Na3CuCl4 (P-43m)

This crystal was modelled from Na3CuBr4 (P-43m; itself a randomly generated crystal) by replacing Br by Cl.

How was it computed?
The geometry is from PBE (420 eV cutoff) under symmetry constraints. Single-point runs followed with the hybrid HSEsol. Values from the machine-learned potential MACE-MPA-0 follow a separate relaxation.

Where are the atoms?
The crystal is cubic (P-43m). Its primitive cell in fractional coordinates:
a, b, c = 6.025, 6.025, 6.025 Å; α, β, γ = 90°, 90°, 90°
Na 0.5 0 0
Na 0 0.5 0
Na 0 0 0.5
Cu 0.5 0.5 0.5
Cl 0.2722 0.7278 0.2722
Cl 0.7278 0.2722 0.2722
Cl 0.7278 0.7278 0.7278
Cl 0.2722 0.2722 0.7278

Na has 4 Cl at 2.69 Å; Cu has 4 Cl at 2.38 Å.

What does the calculation predict?
Property | Method and value
Band gap (eV) | PBE gives 1.79, HSEsol gives 3.55
Formation energy (eV/atom) | PBE gives −1.427, MACE-MPA-0 gives −1.502
Volume per atom (Å³) | PBE gives 27.33, MACE-MPA-0 gives 27.78
Mean static permittivity | PBE gives 4.6
Bulk modulus (GPa) | PBE gives 22, MACE-MPA-0 gives 23
Harmonic-mean electron mass (m_e) | PBE gives 0.432
Mean electronic permittivity | PBE gives 2.52
Shear modulus (GPa) | PBE gives 4, MACE-MPA-0 gives 5
Highest TO phonon at Γ (cm⁻¹) | PBE gives 206, MACE-MPA-0 gives 194

In PBE the gap is nearly direct; the valence edge is mainly Cu d.

What is known of its stability?
At 0 K, PBE finds no imaginary vibration at the zone centre.

Computing times, on virtual CPUs of a shared Intel Xeon (Granite Rapids) server
Method | k-points | One run
PBE | 4×4×4 | 21 s on 1 CPU
HSEsol | 2×2×2 | 34 s on 1 CPU
MACE-MPA-0 | n/a | under 1 s on 1 CPU
One run is the wall time to compute the 8-atom cell from scratch, at fixed geometry with those k-points, plus any analysis of its bands, orbitals and charges, which differs between methods.